Relaxed structures: R-3m Tl2O(0001) on P6322 BaAl2O4(0001)

7 cells of Tl2O(0001) on 3 of BaAl2O4(0001), with [5-4-10] along [1-100]; the film is strained by −3.4% and −3.4% in the plane and +3.0% along its normal. The learned potential PET-MAD placed the film on the substrate, for up to three pairs of terminations. DFT then relaxed up to 6 Å on each side of the interface, with the rest of the substrate held and the rest of the film rigid, and the same atoms of each slab alone.

The interface (30 Al, 15 Ba, 88 O and 56 Tl atoms), relaxed in r2SCAN+rVV10:
189
Lattice="0 8.9779 0 -7.7751 -4.489 0 0 0 60.48" pbc="T T F"
O -7.767 1.495 7.254
O -2.584 1.495 7.254
O -5.176 5.984 7.254
Ba -5.188 -0.001 7.513
Ba -0.005 -0.001 7.513
Ba -2.596 4.488 7.513
Al -5.183 -2.992 8.983
Al -2.592 1.497 8.983
Al 0 5.986 8.983
O -6.861 -2.911 9.56
O -4.279 -1.579 9.565
O -7.008 0.008 9.569
O -1.825 0.008 9.569
O -4.269 1.578 9.56
O -6.871 2.909 9.565
O -1.687 2.909 9.565
O -4.417 4.497 9.569
O -1.677 6.066 9.56
Al -2.593 -1.496 10.043
Al -5.184 2.993 10.043
Al -0.001 2.993 10.043
Ba -5.184 0.001 11.783
Ba -0.001 0.001 11.783
O -5.183 2.989 11.784
O 0 2.989 11.784
Ba -2.592 4.49 11.783
O -2.591 7.478 11.784
Al -2.592 -1.496 13.524
Al -5.183 2.993 13.524
Al 0 2.993 13.524
O -6.095 -1.579 14.002
O -3.361 0 14.002
O -6.095 1.579 14.002
O -0.911 1.579 14.002
O -3.503 2.91 14.002
O -5.952 4.489 14.002
O -0.769 4.489 14.002
O -3.503 6.068 14.002
O -0.911 7.399 14.002
Al -5.183 -2.993 14.479
Al -2.592 1.496 14.479
Al 0 5.985 14.479
O -5.183 -2.993 16.218
Ba -5.183 0 16.218
Ba 0 0 16.218
O -2.592 1.496 16.218
Ba -2.592 4.489 16.218
O 0 5.985 16.218
Al -5.183 -2.993 17.958
Al -2.592 1.496 17.958
Al 0 5.985 17.958
O -6.864 -2.91 18.435
O -4.272 -1.579 18.435
O -7.006 0 18.435
O -1.823 0 18.435
O -4.272 1.579 18.435
O -6.864 2.91 18.435
O -1.68 2.91 18.435
O -4.415 4.489 18.435
O -1.68 6.068 18.435
Al -2.592 -1.496 18.913
Al -5.183 2.993 18.913
Al 0 2.993 18.913
O -2.592 -1.496 20.652
Ba -5.183 0 20.652
Ba 0 0 20.652
O -5.183 2.993 20.652
O 0 2.993 20.652
Ba -2.592 4.489 20.652
Al -2.592 -1.496 22.391
Al -5.183 2.993 22.391
Al 0 2.993 22.391
O -6.095 -1.579 22.868
O -3.361 0 22.868
O -6.095 1.579 22.868
O -0.911 1.579 22.868
O -3.503 2.91 22.868
O -5.952 4.489 22.868
O -0.769 4.489 22.868
O -3.503 6.068 22.868
O -0.911 7.399 22.868
Al -5.191 -2.984 23.351
Al -7.764 1.499 23.351
Al -2.595 1.485 23.351
Ba 0 0.001 25.028
O -5.335 -2.92 25.088
Ba -5.183 0.001 25.087
O -2.577 1.322 25.088
O -7.633 1.592 25.088
Ba -2.592 4.493 25.122
Al -5.225 -2.961 26.829
Al -2.594 1.445 26.829
Al -7.726 1.52 26.828
O -1.651 2.869 27.123
O -4.464 4.49 27.129
O -1.655 6.117 27.124
O -4.246 -1.595 27.253
O -7.034 -0.01 27.256
O -4.266 1.611 27.253
O -6.874 -2.877 27.44
O -1.842 -0.023 27.445
O -6.829 2.907 27.439
Al -5.119 3.016 27.665
Al -0.05 3.038 27.664
Al -2.603 7.418 27.666
Tl -7.77 4.487 29.281
Tl -3.314 0.684 30.449
Tl -1.02 3.131 30.435
Tl -4.54 3.809 30.433
Tl -2.197 6.519 30.432
Tl -5.515 -1.962 30.454
Tl -6.704 1.271 30.455
O -2.585 4.49 31.566
O -3.675 -1.271 32.005
O -7.027 -0.667 32.006
O -1.535 1.509 32.004
O -4.827 1.933 31.998
O -5.692 5.069 32.005
O -0.525 6.89 31.999
Tl -1.797 -0.585 33.446
Tl -7.365 -2.628 33.45
Tl -5.17 -0.001 33.543
Tl -2.989 2.626 33.529
Tl -6.348 3.214 33.452
Tl -0.76 5.07 33.53
Tl -3.989 5.772 33.531
Tl -3.723 -1.244 36.953
Tl -7.055 -0.602 36.953
Tl -1.501 1.322 36.953
Tl -4.833 1.963 36.953
Tl -2.612 4.528 36.953
Tl -5.944 5.169 36.953
Tl -0.391 7.093 36.953
O -7.425 -2.526 38.514
O -1.872 -0.602 38.514
O -5.204 0.039 38.514
O -2.982 2.604 38.514
O -6.315 3.246 38.514
O -0.761 5.169 38.514
O -4.093 5.811 38.514
Tl -5.575 -1.886 40.062
Tl -0.021 0.038 40.062
Tl -3.353 0.679 40.062
Tl -6.685 1.321 40.062
Tl -1.132 3.245 40.062
Tl -4.464 3.886 40.062
Tl -2.242 6.451 40.062
Tl -3.723 -1.243 43.501
Tl -7.055 -0.602 43.501
Tl -1.501 1.322 43.501
Tl -4.834 1.963 43.501
Tl -2.612 4.528 43.501
Tl -5.944 5.169 43.501
Tl -0.391 7.093 43.501
O -7.425 -2.525 45.053
O -1.872 -0.602 45.053
O -5.204 0.04 45.053
O -2.983 2.605 45.053
O -6.315 3.246 45.053
O -0.761 5.17 45.053
O -4.093 5.811 45.053
Tl -5.575 -1.886 46.609
Tl -0.021 0.038 46.609
Tl -3.353 0.679 46.609
Tl -6.686 1.321 46.609
Tl -1.132 3.245 46.609
Tl -4.464 3.886 46.609
Tl -2.243 6.451 46.609
Tl -7.421 -2.522 50.122
Tl -1.868 -0.598 50.122
Tl -5.2 0.043 50.122
Tl -2.979 2.608 50.122
Tl -6.311 3.249 50.122
Tl -0.757 5.173 50.122
Tl -4.089 5.814 50.122
O -5.576 -1.884 51.684
O -0.022 0.039 51.684
O -3.354 0.681 51.684
O -6.687 1.322 51.684
O -1.133 3.246 51.684
O -4.465 3.887 51.684
O -2.244 6.452 51.684
Tl -3.721 -1.244 53.228
Tl -7.053 -0.603 53.228
Tl -1.499 1.321 53.228
Tl -4.832 1.963 53.228
Tl -2.61 4.528 53.228
Tl -5.942 5.169 53.228
Tl -0.389 7.093 53.228

The strained slab of R-3m Tl2O(0001) alone (28 O and 56 Tl atoms), relaxed in r2SCAN+rVV10:
84
Lattice="0 8.9779 0 -7.7751 -4.489 0 0 0 36" pbc="T T F"
Tl -5.537 -1.935 6.569
Tl -3.316 0.63 6.569
Tl -6.648 1.271 6.57
Tl -1.094 3.195 6.57
Tl -4.427 3.836 6.569
Tl -7.758 4.478 6.568
Tl -2.205 6.402 6.568
O -3.681 -1.29 8.126
O -7.014 -0.649 8.126
O -1.46 1.274 8.125
O -4.793 1.917 8.125
O -2.572 4.483 8.125
O -5.904 5.123 8.125
O -0.351 7.048 8.125
Tl -7.376 -2.571 9.679
Tl -1.822 -0.647 9.679
Tl -5.154 -0.006 9.678
Tl -2.933 2.559 9.678
Tl -6.265 3.2 9.678
Tl -0.711 5.125 9.678
Tl -4.044 5.766 9.679
Tl -3.678 -1.288 13.163
Tl -7.01 -0.647 13.163
Tl -1.457 1.277 13.163
Tl -4.789 1.918 13.163
Tl -2.567 4.483 13.163
Tl -5.9 5.124 13.163
Tl -0.346 7.048 13.163
O -7.381 -2.571 14.723
O -1.827 -0.647 14.723
O -5.159 -0.006 14.723
O -2.938 2.559 14.723
O -6.27 3.201 14.723
O -0.716 5.124 14.723
O -4.048 5.766 14.723
Tl -5.53 -1.931 16.272
Tl -3.308 0.634 16.272
Tl -6.641 1.276 16.272
Tl -1.087 3.2 16.272
Tl -4.419 3.841 16.272
Tl -7.751 4.482 16.272
Tl -2.198 6.406 16.272
Tl -3.678 -1.288 19.71
Tl -7.011 -0.647 19.71
Tl -1.457 1.277 19.71
Tl -4.789 1.918 19.71
Tl -2.568 4.483 19.71
Tl -5.9 5.124 19.71
Tl -0.346 7.048 19.71
O -7.381 -2.57 21.262
O -1.827 -0.647 21.262
O -5.159 -0.005 21.262
O -2.938 2.56 21.262
O -6.27 3.201 21.262
O -0.716 5.125 21.262
O -4.049 5.766 21.262
Tl -5.53 -1.931 22.819
Tl -3.309 0.635 22.819
Tl -6.641 1.276 22.819
Tl -1.087 3.2 22.819
Tl -4.42 3.841 22.819
Tl -7.752 4.482 22.819
Tl -2.198 6.406 22.819
Tl -7.377 -2.567 26.331
Tl -1.823 -0.643 26.331
Tl -5.155 -0.002 26.331
Tl -2.934 2.563 26.331
Tl -6.266 3.204 26.331
Tl -0.712 5.128 26.331
Tl -4.045 5.769 26.331
O -5.531 -1.929 27.893
O -3.31 0.636 27.893
O -6.642 1.277 27.893
O -1.088 3.201 27.893
O -4.421 3.842 27.893
O -7.753 4.483 27.893
O -2.199 6.407 27.893
Tl -3.676 -1.289 29.437
Tl -7.008 -0.648 29.437
Tl -1.455 1.276 29.437
Tl -4.787 1.918 29.437
Tl -2.566 4.483 29.437
Tl -5.898 5.124 29.437
Tl -0.344 7.048 29.437

The interface (30 Al, 15 Ba, 88 O and 56 Tl atoms), relaxed in r2SCAN+rVV10:
189
Lattice="0 8.9779 0 -7.7751 -4.489 0 0 0 60.48" pbc="T T F"
O -7.767 1.495 7.222
O -2.584 1.495 7.222
O -5.176 5.984 7.222
Ba -5.188 -0.001 7.481
Ba -0.005 -0.001 7.481
Ba -2.596 4.488 7.481
Al -5.183 -2.992 8.952
Al -2.592 1.497 8.952
Al 0 5.986 8.952
O -6.861 -2.911 9.528
O -4.279 -1.579 9.534
O -7.008 0.008 9.537
O -1.825 0.008 9.537
O -4.269 1.578 9.528
O -6.871 2.909 9.534
O -1.687 2.909 9.534
O -4.417 4.497 9.537
O -1.677 6.066 9.528
Al -2.593 -1.496 10.011
Al -5.184 2.993 10.011
Al -0.001 2.993 10.011
Ba -5.184 0.001 11.751
Ba -0.001 0.001 11.751
O -5.183 2.989 11.752
O 0 2.989 11.752
Ba -2.592 4.49 11.751
O -2.591 7.478 11.752
Al -2.592 -1.496 13.493
Al -5.183 2.993 13.493
Al 0 2.993 13.493
O -6.095 -1.579 13.97
O -3.361 0 13.97
O -6.095 1.579 13.97
O -0.911 1.579 13.97
O -3.503 2.91 13.97
O -5.952 4.489 13.97
O -0.769 4.489 13.97
O -3.503 6.068 13.97
O -0.911 7.399 13.97
Al -5.183 -2.993 14.448
Al -2.592 1.496 14.448
Al 0 5.985 14.448
O -5.183 -2.993 16.187
Ba -5.183 0 16.187
Ba 0 0 16.187
O -2.592 1.496 16.187
Ba -2.592 4.489 16.187
O 0 5.985 16.187
Al -5.183 -2.993 17.926
Al -2.592 1.496 17.926
Al 0 5.985 17.926
O -6.864 -2.91 18.404
O -4.272 -1.579 18.404
O -7.006 0 18.404
O -1.823 0 18.404
O -4.272 1.579 18.404
O -6.864 2.91 18.404
O -1.68 2.91 18.404
O -4.415 4.489 18.404
O -1.68 6.068 18.404
Al -2.592 -1.496 18.881
Al -5.183 2.993 18.881
Al 0 2.993 18.881
O -2.592 -1.496 20.62
Ba -5.183 0 20.62
Ba 0 0 20.62
O -5.183 2.993 20.62
O 0 2.993 20.62
Ba -2.592 4.489 20.62
Al -2.592 -1.496 22.36
Al -5.183 2.993 22.36
Al 0 2.993 22.36
O -6.095 -1.579 22.837
O -3.361 0 22.837
O -6.095 1.579 22.837
O -0.911 1.579 22.837
O -3.503 2.91 22.837
O -5.952 4.489 22.837
O -0.769 4.489 22.837
O -3.503 6.068 22.837
O -0.911 7.399 22.837
Al -2.58 1.499 23.319
Al -5.187 5.974 23.32
Al -0.008 5.994 23.319
Ba -2.592 4.491 24.996
Ba -5.183 0.005 25.09
Ba 0.001 0.002 25.055
O -2.451 1.592 25.056
O -5.171 5.813 25.057
O -0.153 6.058 25.056
Al -2.543 1.522 26.797
Al -5.187 5.937 26.797
Al -0.041 6.019 26.797
O -4.242 -1.619 27.088
O -7.055 0.003 27.098
O -4.246 1.629 27.095
O -6.858 -2.874 27.224
O -1.849 -0.007 27.225
O -6.838 2.896 27.218
O -1.647 2.91 27.407
O -4.436 4.469 27.414
O -1.689 6.104 27.41
Al -7.712 -1.469 27.633
Al -2.641 -1.448 27.632
Al -5.195 2.932 27.633
Tl -2.591 4.494 29.246
Tl -3.62 -1.348 30.397
Tl -7.141 -0.666 30.4
Tl -1.531 1.285 30.421
Tl -4.801 2.046 30.4
Tl -5.916 5.189 30.416
Tl -0.34 7.032 30.422
O -5.181 0.012 31.521
O -7.43 -2.541 31.975
O -1.854 -0.653 31.973
O -3.125 2.417 31.965
O -6.273 3.233 31.978
O -0.514 5.082 31.972
O -4.136 6.017 31.979
Tl -1.184 3.236 33.418
Tl -4.405 3.926 33.415
Tl -2.196 6.37 33.422
Tl -5.598 -1.84 33.494
Tl -0.004 0.02 33.509
Tl -3.369 0.6 33.492
Tl -6.603 1.309 33.509
Tl -3.646 -1.306 36.977
Tl -6.978 -0.664 36.977
Tl -1.425 1.26 36.977
Tl -4.757 1.901 36.977
Tl -2.535 4.466 36.977
Tl -5.868 5.107 36.977
Tl -0.314 7.031 36.977
O -7.349 -2.588 38.529
O -1.795 -0.664 38.529
O -5.127 -0.023 38.529
O -2.906 2.542 38.529
O -6.238 3.184 38.529
O -0.684 5.108 38.529
O -4.016 5.749 38.529
Tl -5.498 -1.948 40.085
Tl -3.277 0.617 40.085
Tl -6.609 1.258 40.085
Tl -1.055 3.182 40.085
Tl -4.387 3.824 40.085
Tl -7.719 4.465 40.085
Tl -2.166 6.389 40.085
Tl -7.348 -2.588 43.552
Tl -1.795 -0.664 43.552
Tl -5.127 -0.023 43.552
Tl -2.905 2.542 43.552
Tl -6.238 3.183 43.552
Tl -0.684 5.107 43.552
Tl -4.016 5.748 43.552
O -5.497 -1.947 45.112
O -3.276 0.618 45.112
O -6.608 1.26 45.112
O -1.054 3.183 45.112
O -4.387 3.825 45.112
O -7.719 4.466 45.112
O -2.165 6.39 45.112
Tl -3.647 -1.307 46.661
Tl -6.979 -0.665 46.661
Tl -1.425 1.258 46.661
Tl -4.757 1.9 46.661
Tl -2.536 4.465 46.661
Tl -5.868 5.106 46.661
Tl -0.314 7.03 46.661
Tl -7.345 -2.588 50.159
Tl -1.792 -0.664 50.159
Tl -5.124 -0.023 50.159
Tl -2.902 2.542 50.159
Tl -6.235 3.184 50.159
Tl -0.681 5.108 50.159
Tl -4.013 5.749 50.159
O -5.499 -1.949 51.722
O -3.278 0.616 51.722
O -6.61 1.258 51.722
O -1.056 3.181 51.722
O -4.389 3.823 51.722
O -7.721 4.464 51.722
O -2.167 6.388 51.722
Tl -3.644 -1.308 53.266
Tl -6.976 -0.667 53.266
Tl -1.422 1.257 53.266
Tl -4.755 1.898 53.266
Tl -2.533 4.463 53.266
Tl -5.865 5.104 53.266
Tl -0.312 7.028 53.266

The strained slab of R-3m Tl2O(0001) alone (28 O and 56 Tl atoms), relaxed in r2SCAN+rVV10:
84
Lattice="0 8.9779 0 -7.7751 -4.489 0 0 0 36" pbc="T T F"
Tl -3.719 -1.241 6.537
Tl -7.051 -0.6 6.537
Tl -1.498 1.324 6.537
Tl -4.83 1.966 6.537
Tl -2.608 4.531 6.537
Tl -5.94 5.172 6.537
Tl -0.387 7.096 6.537
O -7.413 -2.523 8.094
O -1.859 -0.599 8.093
O -5.192 0.042 8.093
O -2.97 2.607 8.094
O -6.302 3.248 8.094
O -0.749 5.172 8.093
O -4.081 5.814 8.093
Tl -5.565 -1.872 9.645
Tl -0.012 0.052 9.645
Tl -3.344 0.693 9.645
Tl -6.676 1.335 9.645
Tl -1.122 3.259 9.645
Tl -4.455 3.9 9.645
Tl -2.233 6.465 9.645
Tl -3.699 -1.247 13.158
Tl -7.031 -0.606 13.158
Tl -1.478 1.318 13.158
Tl -4.81 1.959 13.158
Tl -2.588 4.524 13.158
Tl -5.92 5.165 13.158
Tl -0.367 7.089 13.158
O -7.401 -2.529 14.71
O -1.848 -0.606 14.71
O -5.18 0.036 14.71
O -2.959 2.601 14.71
O -6.291 3.242 14.71
O -0.737 5.166 14.71
O -4.069 5.807 14.71
Tl -7.772 -4.455 16.267
Tl -5.551 -1.89 16.267
Tl -3.329 0.675 16.267
Tl -6.662 1.317 16.267
Tl -1.108 3.241 16.267
Tl -4.44 3.882 16.267
Tl -2.219 6.447 16.267
Tl -7.401 -2.53 19.733
Tl -1.848 -0.606 19.733
Tl -5.18 0.035 19.733
Tl -2.958 2.6 19.733
Tl -6.29 3.241 19.733
Tl -0.737 5.165 19.733
Tl -4.069 5.807 19.733
O -7.772 -4.454 21.294
O -5.55 -1.889 21.294
O -3.329 0.677 21.294
O -6.661 1.318 21.294
O -1.107 3.242 21.294
O -4.439 3.883 21.294
O -2.218 6.448 21.294
Tl -3.699 -1.248 22.842
Tl -7.032 -0.607 22.842
Tl -1.478 1.317 22.842
Tl -4.81 1.958 22.842
Tl -2.589 4.523 22.842
Tl -5.921 5.164 22.842
Tl -0.367 7.088 22.842
Tl -7.398 -2.529 26.341
Tl -1.845 -0.606 26.341
Tl -5.177 0.036 26.341
Tl -2.955 2.601 26.341
Tl -6.287 3.242 26.341
Tl -0.734 5.166 26.341
Tl -4.066 5.807 26.341
O -7.774 -4.456 27.903
O -5.552 -1.89 27.903
O -3.331 0.675 27.903
O -6.663 1.316 27.903
O -1.109 3.24 27.903
O -4.441 3.881 27.903
O -2.22 6.446 27.903
Tl -3.697 -1.25 29.447
Tl -7.029 -0.609 29.447
Tl -1.475 1.315 29.447
Tl -4.807 1.956 29.447
Tl -2.586 4.521 29.447
Tl -5.918 5.163 29.447
Tl -0.364 7.087 29.447

The interface (30 Al, 15 Ba, 88 O and 56 Tl atoms), relaxed in r2SCAN+rVV10:
189
Lattice="0 8.9779 0 -7.7751 -4.489 0 0 0 60.48" pbc="T T F"
Al -5.19 -2.994 7.107
Al -2.599 1.495 7.107
Al -0.007 5.984 7.107
O -6.856 -2.897 7.318
O -4.275 -1.601 7.338
O -7.033 0.004 7.325
O -1.85 0.004 7.325
O -4.264 1.592 7.318
O -6.867 2.888 7.338
O -1.684 2.888 7.338
O -4.442 4.493 7.325
O -1.673 6.081 7.318
Al -2.597 -1.498 7.758
Al -5.188 2.991 7.758
Al -0.005 2.991 7.758
O -7.771 -1.499 9.508
Ba -5.188 -0.001 9.492
Ba -0.004 -0.001 9.492
O -5.179 2.99 9.508
Ba -2.596 4.488 9.492
O -2.587 7.479 9.508
Al -2.592 -1.496 11.246
Al -5.183 2.993 11.246
Al 0 2.993 11.246
O -6.095 -1.579 11.724
O -3.361 0 11.724
O -6.095 1.579 11.724
O -0.911 1.579 11.724
O -3.503 2.91 11.724
O -5.952 4.489 11.724
O -0.769 4.489 11.724
O -3.503 6.068 11.724
O -0.911 7.399 11.724
Al -5.183 -2.993 12.201
Al -2.592 1.496 12.201
Al 0 5.985 12.201
O -5.183 -2.993 13.94
Ba -5.183 0 13.94
Ba 0 0 13.94
O -2.592 1.496 13.94
Ba -2.592 4.489 13.94
O 0 5.985 13.94
Al -5.183 -2.993 15.68
Al -2.592 1.496 15.68
Al 0 5.985 15.68
O -6.864 -2.91 16.157
O -4.272 -1.579 16.157
O -7.006 0 16.157
O -1.823 0 16.157
O -4.272 1.579 16.157
O -6.864 2.91 16.157
O -1.68 2.91 16.157
O -4.415 4.489 16.157
O -1.68 6.068 16.157
Al -2.592 -1.496 16.634
Al -5.183 2.993 16.634
Al 0 2.993 16.634
O -2.592 -1.496 18.374
Ba -5.183 0 18.374
Ba 0 0 18.374
O -5.183 2.993 18.374
O 0 2.993 18.374
Ba -2.592 4.489 18.374
Al -2.592 -1.496 20.113
Al -5.183 2.993 20.113
Al 0 2.993 20.113
O -6.095 -1.579 20.59
O -3.361 0 20.59
O -6.095 1.579 20.59
O -0.911 1.579 20.59
O -3.503 2.91 20.59
O -5.952 4.489 20.59
O -0.769 4.489 20.59
O -3.503 6.068 20.59
O -0.911 7.399 20.59
Al -5.183 -2.993 21.068
Al -2.592 1.496 21.068
Al 0 5.985 21.068
Ba -5.201 0.024 22.806
O -7.723 1.527 22.813
O -2.631 1.541 22.83
Ba -2.615 4.49 22.793
O -5.139 5.895 22.788
Ba -0.009 8.967 22.784
Al -5.219 -3.01 24.51
Al -2.628 1.526 24.586
Al -0.007 6 24.557
O -6.933 -2.907 24.857
O -4.314 -1.564 24.921
O -7.045 0.004 25.044
O -1.865 0.009 25.035
O -1.715 6.092 24.95
O -4.297 1.595 25.134
O -6.886 2.91 25.121
O -1.708 2.921 25.128
O -4.461 4.501 25.097
Al -2.645 -1.496 25.513
Al -7.771 -1.514 25.561
Al -5.211 3.002 25.672
Ba -5.188 -0.252 27.106
Ba -0.064 0.116 27.051
Ba -2.638 4.666 27.08
O -2.782 7.353 27.237
O -7.5 -1.697 27.268
O -5.211 3.153 27.421
Tl -5.262 2.949 29.777
Tl -3.042 0.401 30.487
Tl -1.982 3.544 30.544
Tl -4.197 6.146 30.502
Tl -0.803 6.766 30.494
Tl -7.436 -3.486 30.557
Tl -6.403 -0.209 30.556
O -0.102 2.945 31.931
O -4.498 -0.896 31.995
O -1.231 -0.302 31.979
O -2.341 5.532 31.983
O -6.881 1.557 32.127
O -3.266 2.264 32.103
O -5.69 5.022 32.123
Tl -4.893 1.067 33.519
Tl -7.091 3.567 33.537
Tl -3.822 4.212 33.526
Tl -6.007 -2.121 33.645
Tl -2.676 -1.544 33.564
Tl -1.517 1.63 33.626
Tl -0.514 4.842 33.643
Tl -7.596 -3.431 37.113
Tl -6.486 -0.224 37.113
Tl -3.153 0.417 37.113
Tl -5.375 2.982 37.113
Tl -2.043 3.623 37.113
Tl -4.264 6.188 37.113
Tl -0.932 6.83 37.113
O -4.635 -0.865 38.665
O -1.302 -0.224 38.665
O -6.856 1.7 38.665
O -3.524 2.341 38.665
O -0.192 2.982 38.665
O -5.745 4.906 38.665
O -2.413 5.547 38.665
Tl -6.114 -2.148 40.221
Tl -2.782 -1.507 40.221
Tl -5.003 1.058 40.221
Tl -1.671 1.699 40.221
Tl -7.225 3.623 40.221
Tl -3.893 4.265 40.221
Tl -0.56 4.906 40.221
Tl -4.634 -0.866 43.688
Tl -1.302 -0.225 43.688
Tl -6.856 1.699 43.688
Tl -3.524 2.341 43.688
Tl -0.191 2.982 43.688
Tl -5.745 4.906 43.688
Tl -2.413 5.547 43.688
O -6.115 -2.148 45.249
O -2.783 -1.507 45.249
O -5.005 1.058 45.249
O -1.673 1.699 45.249
O -7.226 3.623 45.249
O -3.894 4.264 45.249
O -0.562 4.906 45.249
Tl -7.595 -3.431 46.797
Tl -6.484 -0.225 46.797
Tl -3.152 0.417 46.797
Tl -5.374 2.982 46.797
Tl -2.042 3.623 46.797
Tl -4.263 6.188 46.797
Tl -0.931 6.83 46.797
Tl -4.636 -0.868 50.295
Tl -1.304 -0.227 50.295
Tl -6.858 1.697 50.295
Tl -3.526 2.338 50.295
Tl -0.193 2.979 50.295
Tl -5.747 4.903 50.295
Tl -2.415 5.545 50.295
O -6.113 -2.147 51.858
O -2.781 -1.506 51.858
O -5.002 1.059 51.858
O -1.67 1.7 51.858
O -7.223 3.624 51.858
O -3.891 4.265 51.858
O -0.559 4.907 51.858
Tl -7.595 -3.434 53.402
Tl -6.484 -0.228 53.402
Tl -3.152 0.414 53.402
Tl -5.374 2.979 53.402
Tl -2.041 3.62 53.402
Tl -4.263 6.185 53.402
Tl -0.931 6.826 53.402
